Relaxed structures: Fm-3m SrS(100) on Ia-3 Sc2O3(100)

5 cells of SrS(100) on 1 of Sc2O3(100), with [031] along [001]; the film is strained by +3.3% and +3.3% in the plane and −1.0% along its normal. The learned potential PET-MAD placed the film on the substrate, for up to three pairs of terminations. DFT then relaxed up to 6 Å on each side of the interface, with the rest of the substrate held and the rest of the film rigid, and the same atoms of each slab alone.

The interface (96 O, 30 S, 64 Sc and 30 Sr atoms), relaxed in r2SCAN+rVV10:
220
Lattice="9.8413 0 0 0 9.8413 0 0 0 50.4" pbc="T T F"
O 8.388 6.138 6.505
Sc 4.569 7.184 7.695
Sc 9.37 7.322 7.668
Sc 7.641 4.934 7.883
Sc 2.415 0.118 8.024
O 1.343 8.156 8.217
O 3.66 1.528 8.51
O 6.145 6.564 8.487
O 8.879 3.501 8.573
O 3.496 5.941 8.606
O 6.584 0.968 8.702
O 3.908 8.7 8.72
O 8.446 8.693 8.666
O 6.215 3.91 8.964
O 1.175 1.056 9.121
O 8.749 6.106 9.162
Sc 5.095 0.454 9.716
Sc 7.415 2.397 9.676
Sc 5.031 5.153 9.908
Sc 2.434 7.289 9.897
Sc 2.573 2.319 10.005
Sc 7.355 7.495 9.969
Sc 9.763 9.535 9.956
Sc 9.694 4.529 10.066
O 3.891 3.724 10.849
O 1.097 6.072 10.819
O 5.934 8.697 10.848
O 8.801 1.177 10.881
O 1.532 8.728 11.127
O 3.427 1.044 11.216
O 1.197 3.401 11.177
O 6.449 6.015 11.2
O 6.106 1.559 11.277
O 8.313 3.835 11.262
O 3.746 6.428 11.271
O 8.649 8.365 11.361
Sc 7.33 0.061 12.012
Sc 2.495 4.914 11.998
Sc 5.262 7.389 12.343
Sc 4.619 2.433 12.362
Sc 9.478 2.442 12.364
Sc 0.35 7.385 12.362
Sc 7.369 4.925 12.721
Sc 2.473 9.826 12.699
O 1.17 1.522 13.415
O 6.091 3.399 13.415
O 8.671 6.442 13.415
O 3.75 8.32 13.415
O 8.32 1.066 13.519
O 3.399 3.855 13.519
O 1.522 5.987 13.519
O 6.442 8.775 13.519
O 3.855 1.17 13.87
O 8.775 3.75 13.87
O 5.987 6.091 13.87
O 1.066 8.671 13.87
Sc 0 0.351 14.809
Sc 2.46 2.46 14.809
Sc 7.381 2.46 14.809
Sc 4.921 4.57 14.809
Sc 0 5.272 14.809
Sc 2.46 7.381 14.809
Sc 7.381 7.381 14.809
Sc 4.921 9.49 14.809
O 5.987 1.17 15.748
O 1.066 3.75 15.748
O 3.855 6.091 15.748
O 8.775 8.671 15.748
O 1.522 1.066 16.099
O 6.442 3.855 16.099
O 8.32 5.987 16.099
O 3.399 8.775 16.099
O 8.671 1.522 16.204
O 3.75 3.399 16.204
O 1.17 6.442 16.204
O 6.091 8.32 16.204
Sc 7.381 0 16.919
Sc 2.46 4.921 16.919
Sc 0.351 2.46 17.27
Sc 5.272 2.46 17.27
Sc 4.57 7.381 17.27
Sc 9.49 7.381 17.27
Sc 2.46 0 17.621
Sc 7.381 4.921 17.621
O 3.75 1.522 18.336
O 8.671 3.399 18.336
O 6.091 6.442 18.336
O 1.17 8.32 18.336
O 6.442 1.066 18.44
O 1.522 3.855 18.44
O 3.399 5.987 18.44
O 8.32 8.775 18.44
O 1.066 1.17 18.791
O 5.987 3.75 18.791
O 8.775 6.091 18.791
O 3.855 8.671 18.791
Sc 4.921 0.351 19.73
Sc 2.46 2.46 19.73
Sc 7.381 2.46 19.73
Sc 0 4.57 19.73
Sc 4.921 5.272 19.73
Sc 2.46 7.381 19.73
Sc 7.381 7.381 19.73
Sc 0 9.49 19.73
O 8.775 1.17 20.669
O 3.855 3.75 20.669
O 1.066 6.091 20.669
O 5.987 8.671 20.669
O 3.399 1.066 21.02
O 8.32 3.855 21.02
O 6.442 5.987 21.02
O 1.522 8.775 21.02
O 6.091 1.522 21.124
O 1.17 3.399 21.124
O 3.75 6.442 21.124
O 8.671 8.32 21.124
Sc 7.372 0.031 21.828
Sc 2.479 4.902 21.819
Sc 4.557 2.449 22.209
Sc 9.489 2.461 22.2
Sc 0.366 7.413 22.174
Sc 5.227 7.407 22.166
Sc 7.354 4.908 22.534
Sc 2.479 9.832 22.552
O 6.078 3.416 23.184
O 1.194 1.522 23.257
O 1.565 6.014 23.274
O 8.67 6.427 23.331
O 3.732 8.309 23.276
O 6.388 8.824 23.316
O 8.318 1.093 23.368
O 3.384 3.819 23.393
O 3.876 1.151 23.736
O 8.739 3.75 23.709
O 5.959 6.125 23.671
O 1.052 8.695 23.678
Sc 0.16 5.263 24.442
Sc 7.314 7.54 24.471
Sc 0.026 0.344 24.608
Sc 7.324 2.488 24.634
Sc 4.865 4.677 24.618
Sc 2.49 2.386 24.71
Sc 2.462 7.421 24.744
Sc 4.798 9.43 24.803
O 1.111 3.749 25.386
O 8.642 8.783 25.369
O 3.709 5.991 25.607
O 5.987 1.121 25.693
O 6.325 3.877 25.769
O 0.943 6.439 25.888
O 3.308 8.783 25.93
O 1.38 1.101 25.992
O 6.132 8.202 25.977
O 8.493 1.658 26.256
O 3.606 3.301 26.355
Sc 7.416 9.642 26.598
Sc 2.193 5.069 26.662
Sc 0.335 2.51 26.958
Sc 5.341 2.631 26.96
Sr 5.253 7.066 27.919
Sr 2.055 9.285 27.885
O 0.945 4.147 27.967
S 4.681 0.807 28.781
S 7.97 8.442 28.798
S 6.308 4.2 28.913
Sr 9.386 5.766 28.956
S 2.606 6.456 28.962
S 0.568 1.531 29.295
Sr 2.975 3.345 29.291
Sr 7.519 1.507 29.446
S 9.341 5.343 31.889
Sr 4.371 0.342 31.983
Sr 6.326 4.466 31.997
Sr 2.503 6.446 32.015
S 5.427 7.334 32.034
Sr 8.35 8.304 32.005
Sr 0.504 2.29 32.139
S 3.393 3.378 32.09
S 1.484 9.228 32.116
S 7.349 1.427 32.17
S 4.415 0.424 35.027
Sr 7.367 1.408 35.027
S 0.478 2.392 35.027
Sr 3.431 3.376 35.027
S 6.383 4.361 35.027
Sr 9.335 5.345 35.027
S 2.446 6.329 35.027
Sr 5.399 7.313 35.027
S 8.351 8.297 35.027
Sr 1.462 9.281 35.027
Sr 4.415 0.424 38.01
S 7.367 1.408 38.01
Sr 0.478 2.392 38.01
S 3.431 3.376 38.01
Sr 6.383 4.361 38.01
S 9.335 5.345 38.01
Sr 2.446 6.329 38.01
S 5.399 7.313 38.01
Sr 8.351 8.297 38.01
S 1.462 9.281 38.01
S 4.416 0.425 40.99
Sr 7.375 1.406 41.001
S 0.479 2.393 40.99
Sr 3.438 3.374 41.001
S 6.384 4.361 40.99
Sr 9.343 5.342 41.001
S 2.447 6.329 40.99
Sr 5.407 7.311 41.001
S 8.352 8.298 40.99
Sr 1.47 9.279 41.001
Sr 4.417 0.427 43.907
Sr 0.481 2.395 43.907
Sr 6.386 4.363 43.907
Sr 2.449 6.332 43.907
Sr 8.354 8.3 43.907
S 7.37 1.411 43.96
S 3.433 3.379 43.96
S 9.338 5.347 43.96
S 5.401 7.316 43.96
S 1.465 9.284 43.96

The strained slab of Fm-3m SrS(100) alone (30 S and 30 Sr atoms), relaxed in r2SCAN+rVV10:
60
Lattice="9.8413 0 0 0 9.8413 0 0 0 28" pbc="T T F"
S 4.407 0.448 6.557
Sr 7.358 1.43 6.611
S 0.47 2.413 6.559
Sr 3.423 3.397 6.611
S 6.374 4.382 6.557
Sr 9.331 5.367 6.61
S 2.439 6.352 6.557
Sr 5.391 7.334 6.609
S 8.343 8.318 6.557
Sr 1.452 9.305 6.61
Sr 4.405 0.447 9.514
S 7.357 1.433 9.53
Sr 0.47 2.417 9.516
S 3.421 3.399 9.531
Sr 6.377 4.382 9.515
S 9.328 5.369 9.531
Sr 2.442 6.352 9.515
S 5.389 7.337 9.528
Sr 8.343 8.32 9.515
S 1.454 9.305 9.531
S 4.407 0.447 12.51
Sr 7.36 1.431 12.51
S 0.471 2.415 12.51
Sr 3.423 3.399 12.51
S 6.376 4.383 12.51
Sr 9.328 5.368 12.51
S 2.439 6.352 12.51
Sr 5.392 7.336 12.51
S 8.344 8.32 12.51
Sr 1.455 9.304 12.51
Sr 4.407 0.447 15.493
S 7.36 1.431 15.493
Sr 0.471 2.415 15.493
S 3.423 3.399 15.493
Sr 6.376 4.383 15.493
S 9.328 5.368 15.493
Sr 2.439 6.352 15.493
S 5.392 7.336 15.493
Sr 8.344 8.32 15.493
S 1.455 9.304 15.493
S 4.408 0.447 18.474
Sr 7.368 1.429 18.484
S 0.472 2.416 18.474
Sr 3.431 3.397 18.484
S 6.377 4.384 18.474
Sr 9.336 5.365 18.484
S 2.44 6.352 18.474
Sr 5.399 7.333 18.484
S 8.345 8.32 18.474
Sr 1.463 9.302 18.484
Sr 4.41 0.45 21.39
S 7.362 1.434 21.443
Sr 0.473 2.418 21.39
S 3.426 3.402 21.443
Sr 6.378 4.386 21.39
S 9.331 5.37 21.443
Sr 2.442 6.354 21.39
S 5.394 7.338 21.443
Sr 8.346 8.323 21.39
S 1.458 9.307 21.443

The interface (96 O, 30 S, 64 Sc and 30 Sr atoms), relaxed in r2SCAN+rVV10:
220
Lattice="9.8413 0 0 0 9.8413 0 0 0 51.2" pbc="T T F"
O 6.272 3.726 6.612
O 8.486 6.121 6.611
Sc 7.379 4.925 7.728
Sc 5.436 2.523 7.771
Sc 9.33 7.316 7.775
Sc 2.461 0.001 8.181
O 3.631 1.706 8.46
O 1.294 8.139 8.458
O 6.395 1.089 8.761
O 8.736 3.509 8.766
O 6.023 6.335 8.765
O 8.369 8.752 8.762
O 1.22 0.989 9.267
O 6.046 3.674 9.283
O 8.712 6.167 9.283
O 3.703 8.853 9.268
Sc 7.507 2.391 9.934
Sc 7.256 7.45 9.935
Sc 5.036 0.363 10.039
Sc 9.727 9.479 10.04
Sc 2.496 2.328 10.133
Sc 2.428 7.515 10.134
Sc 9.573 4.614 10.154
Sc 5.191 5.227 10.155
O 8.817 1.152 11.017
O 3.816 3.744 10.959
O 1.106 6.099 10.958
O 5.946 8.691 11.018
O 3.425 1.072 11.34
O 1.144 3.413 11.269
O 3.778 6.429 11.269
O 1.496 8.77 11.34
O 8.262 3.804 11.42
O 6.502 6.04 11.42
O 6.117 1.499 11.468
O 8.647 8.345 11.468
Sc 2.46 4.919 12.086
Sc 7.38 0 12.171
Sc 9.483 2.446 12.502
Sc 4.604 2.463 12.497
Sc 0.318 7.379 12.497
Sc 5.28 7.397 12.502
Sc 2.46 0 12.871
Sc 7.38 4.921 12.903
O 1.17 1.522 13.562
O 6.091 3.399 13.562
O 8.671 6.442 13.562
O 3.75 8.32 13.562
O 8.32 1.066 13.666
O 3.399 3.855 13.666
O 1.522 5.987 13.666
O 6.442 8.775 13.666
O 3.855 1.17 14.017
O 8.775 3.75 14.017
O 5.987 6.091 14.017
O 1.066 8.671 14.017
Sc 0 0.351 14.956
Sc 2.46 2.46 14.956
Sc 7.381 2.46 14.956
Sc 4.921 4.57 14.956
Sc 0 5.272 14.956
Sc 2.46 7.381 14.956
Sc 7.381 7.381 14.956
Sc 4.921 9.49 14.956
O 5.987 1.17 15.895
O 1.066 3.75 15.895
O 3.855 6.091 15.895
O 8.775 8.671 15.895
O 1.522 1.066 16.246
O 6.442 3.855 16.246
O 8.32 5.987 16.246
O 3.399 8.775 16.246
O 8.671 1.522 16.35
O 3.75 3.399 16.35
O 1.17 6.442 16.35
O 6.091 8.32 16.35
Sc 7.381 0 17.065
Sc 2.46 4.921 17.065
Sc 0.351 2.46 17.416
Sc 5.272 2.46 17.416
Sc 4.57 7.381 17.416
Sc 9.49 7.381 17.416
Sc 2.46 0 17.768
Sc 7.381 4.921 17.768
O 3.75 1.522 18.483
O 8.671 3.399 18.483
O 6.091 6.442 18.483
O 1.17 8.32 18.483
O 6.442 1.066 18.587
O 1.522 3.855 18.587
O 3.399 5.987 18.587
O 8.32 8.775 18.587
O 1.066 1.17 18.938
O 5.987 3.75 18.938
O 8.775 6.091 18.938
O 3.855 8.671 18.938
Sc 4.921 0.351 19.877
Sc 2.46 2.46 19.877
Sc 7.381 2.46 19.877
Sc 0 4.57 19.877
Sc 4.921 5.272 19.877
Sc 2.46 7.381 19.877
Sc 7.381 7.381 19.877
Sc 0 9.49 19.877
O 8.775 1.17 20.816
O 3.855 3.75 20.816
O 1.066 6.091 20.816
O 5.987 8.671 20.816
O 3.399 1.066 21.167
O 8.32 3.855 21.167
O 6.442 5.987 21.167
O 1.522 8.775 21.167
O 6.091 1.522 21.271
O 1.17 3.399 21.271
O 3.75 6.442 21.271
O 8.671 8.32 21.271
Sc 2.453 4.923 21.921
Sc 7.386 0.009 21.966
Sc 4.572 2.444 22.326
Sc 0.344 7.396 22.344
Sc 5.249 7.391 22.332
Sc 9.519 2.465 22.363
Sc 2.447 0.007 22.671
Sc 7.412 4.932 22.754
O 3.724 8.346 23.349
O 1.18 1.505 23.4
O 3.348 3.825 23.388
O 1.559 6.018 23.425
O 8.34 1.059 23.525
O 6.094 3.423 23.535
O 6.429 8.797 23.487
O 8.71 6.446 23.602
O 3.893 1.155 23.797
O 0.988 8.7 23.829
O 8.758 3.747 23.892
O 6.057 6.125 23.85
Sc 4.722 4.65 24.582
Sc 0.26 5.234 24.734
Sc 7.345 7.568 24.737
Sc 7.417 2.309 24.762
Sc 2.563 2.386 24.842
Sc 2.348 7.459 24.84
Sc 4.834 9.492 24.802
Sc 0.061 0.35 24.882
O 3.827 6.209 25.502
O 6.115 1.021 25.628
O 1.172 3.687 25.587
O 8.598 8.837 25.736
O 3.939 3.457 25.931
O 3.356 8.816 26.024
O 1.498 1.099 26.102
O 1.198 6.333 26.1
O 6.036 8.157 26.246
O 8.593 1.737 26.39
Sc 7.285 0.008 26.838
Sc 2.678 4.842 26.776
Sc 4.29 7.475 27.109
Sc 0.609 2.428 27.223
O 1.861 3.64 28.126
O 3.936 5.817 28.101
S 6.739 9.521 29.336
Sr 3.523 1.022 29.542
S 0.491 1.388 29.669
S 8.702 5.539 29.713
S 2.886 8.024 29.749
Sr 9.731 8.38 29.656
Sr 7.684 2.678 29.845
Sr 5.778 6.299 29.801
Sr 2.203 5.036 29.897
S 4.939 3.508 29.993
Sr 6.708 9.549 32.635
S 3.766 0.744 32.669
Sr 0.812 1.671 32.667
S 7.75 2.618 32.745
Sr 8.735 5.605 32.694
S 5.746 6.631 32.707
Sr 2.825 7.716 32.706
S 9.654 8.545 32.652
Sr 4.775 3.614 32.803
S 1.835 4.658 32.761
Sr 3.785 0.706 35.687
S 0.833 1.69 35.687
Sr 7.722 2.674 35.687
S 4.769 3.658 35.687
Sr 1.817 4.643 35.687
S 8.706 5.627 35.687
Sr 5.754 6.611 35.687
S 2.801 7.595 35.687
Sr 9.69 8.579 35.687
S 6.738 9.563 35.687
S 3.785 0.706 38.67
Sr 0.833 1.69 38.67
S 7.722 2.674 38.67
Sr 4.769 3.658 38.67
S 1.817 4.643 38.67
Sr 8.706 5.627 38.67
S 5.754 6.611 38.67
Sr 2.801 7.595 38.67
S 9.69 8.579 38.67
Sr 6.738 9.563 38.67
Sr 3.793 0.709 41.662
S 0.834 1.69 41.651
Sr 7.73 2.677 41.662
S 4.77 3.658 41.651
Sr 1.825 4.645 41.662
S 8.707 5.626 41.651
Sr 5.761 6.613 41.662
S 2.802 7.594 41.651
Sr 9.698 8.582 41.662
S 6.739 9.563 41.651
S 3.788 0.704 44.621
Sr 0.835 1.687 44.568
S 7.724 2.672 44.621
Sr 4.772 3.656 44.568
S 1.82 4.64 44.621
Sr 8.709 5.624 44.568
S 5.756 6.608 44.621
Sr 2.804 7.592 44.568
S 9.693 8.577 44.621
Sr 6.74 9.56 44.568
